Relaxed structures from a DFT study of O on Sn's site in free-standing monolayer SnO

They can include metastable forms and reference structures, such as a clean host or a free molecule. Learned potentials proposed many of the starting structures, and made any amorphous part.

A slab (O51Sn49, charge -1, net moment 1 μB), relaxed in HSE06:
100
Lattice="18.8887 0 0 0 18.8887 0 0 0 18" pbc="T T F"
Sn 16.926 1.955 7.446
Sn 13.32 2.04 7.623
Sn 16.889 16.92 7.634
Sn 9.485 1.847 7.66
Sn 9.281 5.653 7.703
Sn 13.107 5.837 7.693
Sn 9.625 16.975 7.732
Sn 13.39 17.037 7.709
Sn 5.552 5.493 7.807
Sn 13.133 9.34 7.784
Sn 9.233 9.433 7.759
Sn 17.128 9.37 7.808
Sn 2.001 9.485 7.77
Sn 5.681 9.544 7.774
Sn 13.179 12.998 7.76
Sn 16.948 13.079 7.784
Sn 9.554 13.233 7.787
Sn 1.897 13.377 7.803
Sn 5.712 13.412 7.842
Sn 5.558 1.635 7.891
Sn 2.047 5.525 7.851
Sn 17.076 5.647 7.999
Sn 5.695 16.949 7.958
O 16.63 0.065 8.248
Sn 1.627 1.618 8.363
Sn 1.72 17.225 8.356
O 18.593 2.479 8.628
O 15.248 2.347 8.748
O 13.052 3.927 8.687
O 13.266 14.997 8.695
O 13.449 0.194 8.822
O 11.384 1.899 8.783
O 2.182 3.543 8.848
O 9.442 3.761 8.813
O 11.181 5.799 8.826
O 14.957 5.817 8.822
O 5.636 7.525 8.756
O 11.089 9.336 8.834
O 15.186 9.334 8.839
O 18.618 16.759 8.808
O 9.589 18.849 8.842
O 7.642 1.803 8.854
O 7.391 5.48 8.931
O 9.144 7.503 8.868
O 2.077 7.611 8.907
O 9.367 11.334 8.9
O 1.961 11.409 8.88
O 5.716 11.558 8.934
O 14.981 12.93 8.909
O 0.029 13.244 8.912
O 7.701 13.38 8.912
O 9.722 15.145 8.925
O 7.742 16.914 8.906
O 11.592 17.087 8.891
O 5.562 3.498 8.994
O 17.177 7.515 9.025
O 0.146 9.443 8.955
O 3.9 9.571 8.968
O 13.124 11.049 9.039
O 17.077 11.253 9
O 11.399 13.083 9.042
O 3.757 13.368 8.954
O 16.797 14.841 8.961
O 15.118 16.929 9.04
O 0.321 5.611 9.074
O 13.102 7.646 9.1
O 7.418 9.51 9.083
O 1.879 15.253 9.091
O 5.875 18.766 9.128
O 3.735 1.451 9.204
O 3.835 5.58 9.154
O 5.741 15.131 9.204
O 3.886 17.017 9.216
O 16.938 4.483 9.716
Sn 15.33 0.119 9.88
Sn 11.303 3.813 9.94
Sn 11.54 0.09 9.987
Sn 7.557 3.623 10.048
Sn 11.538 15.114 10.047
O 1.111 0.619 10.091
Sn 14.95 3.966 10.12
Sn 7.385 7.488 10.071
Sn 0.21 7.552 10.134
Sn 3.866 7.579 10.098
Sn 11.127 7.551 10.073
Sn 15.087 7.556 10.102
Sn 11.236 11.184 10.115
Sn 15.1 11.152 10.101
Sn 0.097 11.353 10.089
Sn 7.549 11.45 10.118
Sn 3.808 11.457 10.088
Sn 15.014 14.978 10.061
Sn 18.684 15.096 10.102
Sn 7.8 18.838 10.093
Sn 3.794 3.553 10.215
Sn 7.755 15.148 10.151
O 1.896 18.33 10.17
Sn 18.817 3.811 10.257
Sn 3.769 15.123 10.272
Sn 4.075 18.728 10.554

A slab (O51Sn49, charge -2), relaxed in HSE06:
100
Lattice="18.8887 0 0 0 18.8887 0 0 0 18" pbc="T T F"
Sn 16.87 1.962 7.527
Sn 13.262 2.069 7.844
Sn 16.858 16.963 7.778
Sn 9.347 1.846 7.902
Sn 9.277 5.707 7.919
Sn 13.35 17.131 7.939
Sn 5.628 1.721 7.998
Sn 1.556 1.856 7.993
Sn 2.019 5.617 8.026
Sn 5.569 5.652 7.972
Sn 13.095 5.767 7.96
Sn 13.181 9.306 8.003
Sn 1.884 9.545 8.04
Sn 9.339 9.48 7.958
Sn 5.68 9.621 7.999
Sn 13.217 13.084 7.985
Sn 9.638 13.237 7.99
Sn 16.872 13.153 7.998
Sn 1.804 13.312 8.01
Sn 5.706 13.315 8.024
Sn 5.709 16.817 8.027
Sn 9.584 16.982 7.951
Sn 17.056 9.346 8.051
Sn 1.762 17.02 8.098
Sn 17.096 5.59 8.258
O 16.628 0.109 8.433
O 18.546 2.647 8.585
O 18.659 16.743 8.798
O 15.253 2.405 8.869
O 2.192 3.653 8.934
O 13.251 15.108 8.912
O 11.239 1.891 8.969
O 9.33 3.785 9.004
O 12.977 3.868 8.98
O 5.659 7.678 9.024
O 13.402 0.302 9.089
O 5.609 3.727 9.052
O 7.424 5.66 9.137
O 14.933 5.727 9.092
O 11.145 5.764 9.086
O 9.228 7.585 9.075
O 15.157 9.288 9.127
O 11.19 9.353 9.067
O 3.842 9.653 9.139
O 9.502 11.356 9.127
O 3.728 13.279 9.079
O 7.765 13.319 9.062
O 18.777 13.262 9.12
O 16.734 14.979 9.107
O 9.76 15.137 9.115
O 7.71 16.806 9.085
O 11.543 17.173 9.115
O 5.861 18.669 9.074
O 9.445 18.84 9.083
O 7.528 1.831 9.168
O 3.817 5.758 9.246
O 1.986 7.725 9.186
O 0 9.474 9.234
O 7.514 9.588 9.219
O 13.186 11.083 9.178
O 16.949 11.282 9.174
O 1.826 11.424 9.207
O 5.739 11.545 9.233
O 14.952 13.045 9.212
O 1.84 15.144 9.225
O 3.912 16.876 9.224
O 4 1.617 9.333
O 0.315 5.644 9.298
O 17.117 7.472 9.264
O 13.106 7.58 9.304
O 11.483 13.129 9.285
O 15.064 17.042 9.255
O 5.752 14.996 9.362
O 1.177 0.705 9.681
O 2.026 18.447 9.689
O 16.972 4.479 10.01
Sn 15.337 0.194 10.065
Sn 11.448 0.141 10.212
Sn 7.467 3.743 10.241
Sn 11.197 3.788 10.167
Sn 18.689 15.211 10.217
Sn 3.801 3.551 10.288
Sn 7.439 7.592 10.273
Sn 11.148 7.556 10.297
Sn 3.833 7.65 10.298
Sn 11.334 11.208 10.325
Sn 15.072 11.189 10.327
Sn 18.832 11.398 10.335
Sn 3.765 11.476 10.319
Sn 7.633 11.463 10.319
Sn 7.726 15.075 10.322
Sn 15.005 15.099 10.28
Sn 11.54 15.165 10.265
Sn 7.639 18.774 10.266
Sn 0.001 3.726 10.365
Sn 14.994 3.913 10.36
Sn 0.146 7.549 10.388
Sn 15.083 7.491 10.35
Sn 3.733 15.093 10.375
Sn 4.014 18.717 10.473

A slab (O51Sn49, charge +2), relaxed in rev-vdW-DF2:
100
Lattice="19.0771 0 0 0 19.0771 0 0 0 18" pbc="T T F"
Sn 1.993 1.931 7.438
Sn 5.846 1.643 7.574
Sn 9.456 1.752 7.602
Sn 13.187 1.955 7.625
Sn 5.751 5.82 7.593
Sn 9.396 5.863 7.596
Sn 2.102 5.808 7.725
Sn 13.184 5.823 7.749
Sn 5.73 16.999 7.715
Sn 9.714 16.978 7.729
Sn 1.783 17.137 7.692
Sn 17.233 9.237 7.841
Sn 13.42 9.494 7.827
Sn 5.655 9.81 7.786
Sn 9.47 9.776 7.76
Sn 13.569 13.28 7.835
Sn 9.675 13.395 7.829
Sn 5.603 13.481 7.842
Sn 1.923 9.518 7.884
Sn 1.672 13.309 7.879
Sn 17.259 13.279 7.864
Sn 13.54 17.188 7.911
Sn 17.192 5.524 8.086
O 19.019 2.499 8.225
Sn 17.089 17.507 8.175
O 15.27 2.644 8.294
O 5.798 3.648 8.567
O 2.243 3.715 8.623
O 9.379 3.814 8.595
O 3.905 1.601 8.651
Sn 17.143 2.13 8.673
O 5.729 7.791 8.728
O 7.708 16.907 8.72
O 13.007 3.832 8.82
O 9.38 7.826 8.805
O 17.245 11.265 8.787
O 7.635 13.507 8.849
O 3.576 17.214 8.838
O 9.571 18.836 8.842
O 7.67 1.694 8.914
O 11.225 1.846 8.863
O 7.544 5.79 8.867
O 11.218 5.84 8.864
O 11.433 9.645 8.886
O 1.534 15.368 8.868
O 5.81 18.806 8.927
O 1.722 0.248 9.008
O 0.282 5.605 9.027
O 4.005 5.708 8.951
O 15.08 5.652 9.034
O 2.083 7.618 9.046
O 15.385 9.316 9.045
O 7.53 9.82 8.977
O 13.587 11.36 9.041
O 11.686 13.301 8.978
O 3.514 13.477 9.004
O 13.597 15.207 8.954
O 11.717 17.181 9.023
O 13.467 0.313 9.065
O 13.257 7.638 9.062
O 19.07 9.301 9.075
O 3.832 9.689 9.077
O 1.734 11.399 9.079
O 9.571 11.606 9.106
O 5.6 11.73 9.108
O 15.516 13.331 9.12
O 9.779 15.224 9.114
O 5.552 15.306 9.147
O 17.298 15.594 9.15
O 17.226 7.317 9.233
O 0.103 17.683 9.226
O 18.919 13.319 9.307
O 16.768 0.341 9.424
O 15.202 17.274 9.421
O 17.222 3.876 9.734
O 0.474 19.03 9.66
Sn 4.042 3.666 9.878
Sn 7.589 3.767 9.904
Sn 11.129 3.834 9.964
Sn 7.55 7.764 10.027
Sn 7.714 18.862 10.049
Sn 11.391 0.036 10.111
Sn 0.461 3.755 10.078
Sn 14.822 3.854 10.129
Sn 3.989 7.665 10.142
Sn 11.266 7.719 10.086
Sn 7.694 15.261 10.146
Sn 3.906 19.032 10.069
Sn 15.439 11.287 10.185
Sn 11.545 11.448 10.189
Sn 7.597 11.648 10.198
Sn 11.68 15.214 10.205
Sn 3.615 15.35 10.16
Sn 0.146 7.475 10.288
Sn 15.193 7.52 10.283
Sn 18.973 11.255 10.255
Sn 3.707 11.561 10.258
Sn 15.367 15.194 10.324
Sn 19.04 15.22 10.372
Sn 14.959 19.063 10.562

A slab (O51Sn49, charge +1, net moment 1 μB), relaxed in rev-vdW-DF2:
100
Lattice="19.0771 0 0 0 19.0771 0 0 0 18" pbc="T T F"
Sn 17.016 2.054 7.33
Sn 13.297 2.095 7.384
Sn 17.223 5.837 7.417
Sn 13.26 6.049 7.43
Sn 13.363 17.008 7.435
Sn 9.646 1.994 7.5
Sn 2.016 9.537 7.47
Sn 17.392 9.55 7.536
Sn 13.335 13.06 7.544
Sn 9.674 17.083 7.514
Sn 2.058 5.447 7.632
Sn 9.372 5.789 7.59
Sn 9.279 9.53 7.621
Sn 13.299 9.525 7.581
Sn 5.637 9.557 7.559
Sn 9.498 13.252 7.583
Sn 17.216 13.275 7.564
Sn 1.967 13.626 7.62
Sn 5.688 13.567 7.65
Sn 17.12 17.101 7.554
Sn 5.622 5.49 7.708
Sn 5.706 1.698 7.86
Sn 5.786 17.264 7.865
O 16.809 0.077 8.221
O 18.913 2.27 8.309
O 13.387 0.009 8.403
O 13.301 4.104 8.453
O 15.246 6.006 8.479
O 2.045 7.49 8.548
O 2.008 11.593 8.515
O 9.791 0.013 8.556
Sn 1.716 1.487 8.641
O 16.97 3.992 8.614
O 11.348 5.953 8.638
O 5.6 7.526 8.636
O 11.238 9.502 8.643
O 15.435 9.517 8.583
O 13.368 15.044 8.553
O 7.813 1.874 8.719
O 11.574 2.033 8.719
O 15.089 2.094 8.679
O 9.603 3.89 8.746
O 0.134 5.567 8.664
O 17.416 7.626 8.698
O 5.606 11.603 8.662
O 11.441 13.135 8.742
O 15.25 13.096 8.691
O 9.671 15.165 8.716
O 11.584 17.072 8.718
Sn 1.773 17.582 8.663
O 9.242 7.637 8.825
O 0.26 9.529 8.782
O 3.796 9.565 8.784
O 9.341 11.406 8.837
O 17.393 11.422 8.781
O 7.596 13.448 8.779
O 0.104 13.498 8.764
O 17.017 15.114 8.767
O 18.845 17.041 8.809
O 15.185 17.073 8.756
O 7.875 17.169 8.801
O 7.473 5.556 8.871
O 13.312 7.795 8.906
O 7.362 9.565 8.904
O 13.331 11.222 8.925
O 3.784 13.6 8.887
O 2.052 3.495 9.015
O 5.656 3.506 9.028
O 3.826 5.508 9.033
O 5.786 15.414 9.023
O 1.942 15.571 9.106
O 3.916 17.352 9.191
O 6.007 19.043 9.192
O 3.769 1.467 9.258
Sn 15.212 0.07 9.523
Sn 15.119 4.079 9.74
Sn 11.617 0.015 9.779
Sn 18.828 3.807 9.841
Sn 11.511 3.998 9.825
Sn 0.203 7.557 9.849
Sn 15.359 7.703 9.848
Sn 3.785 7.593 9.923
Sn 11.306 7.708 9.941
Sn 15.357 11.297 9.927
Sn 0.21 11.484 9.888
Sn 3.771 11.533 9.886
Sn 11.538 15.119 9.869
Sn 15.159 15.072 9.873
Sn 8.042 -0.002 9.989
Sn 7.719 3.702 10.019
Sn 7.398 7.591 9.994
Sn 11.334 11.313 9.974
Sn 7.451 11.512 9.982
Sn 7.804 15.276 10.013
Sn 18.888 15.255 10.043
Sn 3.888 15.329 10.22
Sn 3.846 3.659 10.262
O 1.151 0.689 10.466
O 1.928 18.53 10.562
Sn 4.278 18.967 10.67

A slab (O51Sn49), relaxed in rev-vdW-DF2:
100
Lattice="19.0771 0 0 0 19.0771 0 0 0 18" pbc="T T F"
Sn 16.998 2.017 7.335
Sn 13.414 2.028 7.41
Sn 17.213 5.887 7.43
Sn 13.244 6.033 7.409
Sn 2.08 9.549 7.45
Sn 9.695 1.97 7.493
Sn 17.374 9.561 7.53
Sn 13.286 13.075 7.511
Sn 9.73 17.142 7.503
Sn 13.452 17.079 7.454
Sn 17.099 17.102 7.499
Sn 2.069 5.452 7.636
Sn 9.374 5.729 7.577
Sn 5.673 9.546 7.555
Sn 9.241 9.513 7.59
Sn 13.252 9.526 7.558
Sn 17.207 13.243 7.562
Sn 9.491 13.301 7.562
Sn 1.993 13.627 7.616
Sn 5.719 13.611 7.648
Sn 5.619 5.442 7.709
Sn 5.674 1.688 7.857
Sn 5.767 17.287 7.851
O 16.74 0.046 8.117
O 13.32 4.116 8.441
O 15.214 6.077 8.423
O 13.475 0.023 8.494
O 18.825 2.253 8.476
O 2.105 7.527 8.527
O 15.385 9.528 8.55
O 2.084 11.579 8.51
O 13.336 15.026 8.52
O 9.82 0.037 8.591
O 11.327 5.929 8.629
O 5.627 7.486 8.611
O 11.173 9.491 8.614
O 5.659 11.628 8.624
O 15.202 13.046 8.605
Sn 1.642 1.479 8.714
O 7.796 1.858 8.666
O 11.631 2.023 8.697
O 15.188 2.164 8.705
O 17.003 4.155 8.685
O 0.192 5.632 8.683
O 17.413 7.67 8.726
O 0.292 9.547 8.701
O 11.386 13.141 8.735
O 9.691 15.23 8.684
O 11.629 17.116 8.72
O 7.878 17.214 8.748
Sn 1.705 17.573 8.697
O 9.621 3.838 8.751
O 9.21 7.598 8.77
O 3.869 9.569 8.787
O 9.296 11.413 8.76
O 17.384 11.401 8.803
O 0.155 13.44 8.751
O 7.619 13.508 8.791
O 17.039 14.972 8.828
O 15.229 16.978 8.761
O 7.479 5.493 8.857
O 13.255 7.809 8.888
O 7.36 9.544 8.93
O 13.258 11.213 8.904
O 3.824 13.616 8.876
O 18.796 17.011 8.86
O 2.033 3.49 9.006
O 5.633 3.478 9.04
O 3.824 5.494 9.034
O 5.795 15.458 9.024
O 1.939 15.555 9.083
O 3.884 17.364 9.173
O 5.981 19.046 9.187
O 3.723 1.455 9.286
Sn 15.351 0.055 9.703
Sn 15.131 4.093 9.746
Sn 11.695 0.031 9.801
Sn 11.553 3.964 9.806
Sn 0.235 7.601 9.825
Sn 15.312 7.723 9.823
Sn 11.558 15.158 9.842
Sn 18.801 3.887 9.887
Sn 3.818 7.587 9.907
Sn 11.27 7.694 9.91
Sn 11.283 11.314 9.936
Sn 15.303 11.306 9.89
Sn 0.239 11.47 9.861
Sn 3.825 11.545 9.868
Sn 15.148 15.064 9.857
Sn 8.043 0.01 9.965
Sn 7.728 3.65 10
Sn 7.405 7.549 9.973
Sn 7.467 11.531 9.958
Sn 18.861 15.199 10.047
Sn 7.832 15.346 9.989
Sn 3.881 15.353 10.202
Sn 3.817 3.634 10.261
O 1.143 0.66 10.553
O 1.916 18.494 10.609
Sn 4.259 18.952 10.665

A slab (O51Sn49, charge -1, net moment 1 μB), relaxed in rev-vdW-DF2:
100
Lattice="19.0771 0 0 0 19.0771 0 0 0 18" pbc="T T F"
Sn 17.056 2.012 7.417
Sn 17.017 17.089 7.63
Sn 13.435 2.083 7.698
Sn 9.55 1.851 7.753
Sn 9.347 5.704 7.781
Sn 13.217 5.887 7.79
Sn 9.317 9.544 7.841
Sn 13.291 13.147 7.836
Sn 17.074 13.184 7.838
Sn 9.72 17.179 7.834
Sn 13.517 17.261 7.783
Sn 5.606 1.655 7.935
Sn 5.598 5.578 7.876
Sn 2.059 5.655 7.929
Sn 13.235 9.421 7.866
Sn 17.266 9.455 7.897
Sn 2.011 9.607 7.877
Sn 5.738 9.675 7.874
Sn 9.652 13.409 7.881
Sn 1.887 13.479 7.88
Sn 5.773 13.562 7.936
Sn 5.731 17.108 8.03
Sn 17.239 5.706 8.109
O 16.782 0.092 8.226
Sn 1.624 1.728 8.215
Sn 1.734 17.326 8.294
O 18.751 2.607 8.567
O 15.419 2.408 8.797
O 13.168 3.963 8.815
O 13.397 15.184 8.764
O 18.787 16.919 8.79
O 13.592 0.243 8.928
O 11.473 1.926 8.871
O 2.166 3.637 8.911
O 9.487 3.781 8.911
O 11.256 5.834 8.93
O 15.092 5.868 8.932
O 5.688 7.635 8.853
O 11.181 9.434 8.947
O 15.286 9.416 8.928
O 7.671 1.799 8.956
O 5.608 3.56 9.034
O 7.449 5.558 9.036
O 9.225 7.584 8.951
O 2.097 7.719 9.026
O 1.958 11.542 9.023
O 9.466 11.478 8.987
O 15.109 13.07 9.009
O 19.042 13.357 8.986
O 3.79 13.505 9.033
O 7.784 13.548 9.029
O 16.928 15.015 8.965
O 7.792 17.101 8.993
O 11.716 17.299 9.004
O 9.667 19.048 8.992
O 0.128 9.551 9.059
O 3.937 9.703 9.091
O 13.226 11.174 9.115
O 17.196 11.345 9.106
O 5.786 11.696 9.056
O 9.818 15.342 9.052
O 15.274 17.139 9.111
O 3.758 1.518 9.227
O 0.317 5.704 9.179
O 17.317 7.609 9.153
O 13.196 7.701 9.208
O 7.504 9.627 9.199
O 11.511 13.253 9.158
O 1.849 15.361 9.168
O 5.87 18.941 9.22
O 3.871 5.663 9.251
O 5.781 15.295 9.33
O 3.863 17.166 9.275
Sn 15.541 0.169 9.935
O 1.009 0.65 9.929
O 17.116 4.58 9.884
Sn 11.663 0.122 10.12
Sn 11.38 3.847 10.061
Sn 15.16 15.159 10.138
Sn 18.829 15.27 10.138
O 1.839 18.568 10.081
Sn 7.591 3.663 10.154
Sn 15.102 4 10.239
Sn 7.456 7.575 10.187
Sn 11.203 7.619 10.191
Sn 15.214 7.627 10.228
Sn 3.911 7.677 10.225
Sn 11.338 11.314 10.231
Sn 15.21 11.263 10.212
Sn 0.05 11.473 10.215
Sn 3.846 11.599 10.224
Sn 7.641 11.59 10.246
Sn 11.669 15.303 10.168
Sn 7.827 19.025 10.218
Sn 3.813 3.585 10.276
Sn 19.029 3.818 10.298
Sn 0.19 7.645 10.269
Sn 7.826 15.333 10.282
Sn 3.77 15.275 10.373
Sn 4.036 18.946 10.583

A slab (O51Sn49, charge -2), relaxed in rev-vdW-DF2:
100
Lattice="19.0771 0 0 0 19.0771 0 0 0 18" pbc="T T F"
Sn 17.065 2.012 7.485
Sn 17.019 17.115 7.725
Sn 13.416 2.097 7.827
Sn 9.462 1.845 7.891
Sn 9.352 5.736 7.903
Sn 13.229 5.831 7.945
Sn 13.51 17.318 7.92
Sn 5.654 1.71 7.983
Sn 1.634 1.852 8.02
Sn 2.056 5.683 8.042
Sn 5.62 5.676 7.973
Sn 13.284 9.388 7.992
Sn 17.24 9.425 8.042
Sn 1.947 9.636 8.038
Sn 9.405 9.571 7.952
Sn 5.745 9.728 8.003
Sn 13.345 13.198 7.973
Sn 17.043 13.236 7.977
Sn 1.825 13.447 8
Sn 9.73 13.4 7.991
Sn 5.773 13.487 8.03
Sn 5.742 17.01 8.045
Sn 9.703 17.169 7.951
Sn 1.772 17.214 8.11
Sn 17.287 5.654 8.259
O 16.799 0.115 8.352
O 18.751 2.693 8.562
O 18.824 16.91 8.785
O 15.429 2.433 8.862
O 13.408 15.25 8.894
O 11.385 1.917 8.969
O 2.18 3.705 8.996
O 9.422 3.799 9.011
O 13.133 3.918 8.993
O 5.714 7.738 9.008
O 13.566 0.306 9.085
O 5.658 3.697 9.056
O 11.243 5.806 9.073
O 15.093 5.802 9.087
O 9.292 7.635 9.066
O 11.264 9.437 9.084
O 15.282 9.373 9.098
O 9.578 11.485 9.118
O 3.776 13.439 9.086
O 18.961 13.367 9.123
O 7.842 13.491 9.09
O 16.898 15.104 9.059
O 9.857 15.321 9.149
O 7.786 17.014 9.079
O 11.693 17.342 9.129
O 5.882 18.871 9.138
O 9.582 19.029 9.12
O 7.614 1.815 9.152
O 7.479 5.676 9.159
O 2.059 7.777 9.193
O 0.051 9.555 9.226
O 3.907 9.755 9.185
O 13.287 11.186 9.185
O 17.131 11.349 9.201
O 1.875 11.546 9.217
O 5.809 11.685 9.242
O 15.11 13.137 9.21
O 1.837 15.294 9.236
O 15.251 17.212 9.246
O 3.929 1.616 9.281
O 0.32 5.72 9.31
O 3.886 5.765 9.313
O 13.212 7.647 9.321
O 17.293 7.57 9.299
O 7.582 9.681 9.26
O 11.589 13.274 9.297
O 3.908 17.067 9.256
O 5.802 15.19 9.399
O 1.099 0.703 9.71
O 1.966 18.6 9.786
Sn 15.55 0.216 10.047
O 17.154 4.548 10.04
Sn 11.604 0.147 10.24
Sn 11.32 3.824 10.184
Sn 18.854 15.358 10.221
Sn 3.837 3.588 10.326
Sn 7.543 3.734 10.263
Sn 7.502 7.646 10.298
Sn 11.233 7.612 10.316
Sn 3.905 7.72 10.341
Sn 11.424 11.322 10.348
Sn 15.212 11.271 10.344
Sn 15.171 15.239 10.277
Sn 11.683 15.331 10.288
Sn 7.725 18.968 10.3
Sn 0.022 3.744 10.38
Sn 15.151 3.959 10.376
Sn 0.167 7.629 10.42
Sn 15.232 7.57 10.37
Sn 19.042 11.496 10.36
Sn 3.819 11.614 10.353
Sn 7.711 11.599 10.353
Sn 3.75 15.255 10.415
Sn 7.814 15.27 10.36
Sn 4.007 18.929 10.515
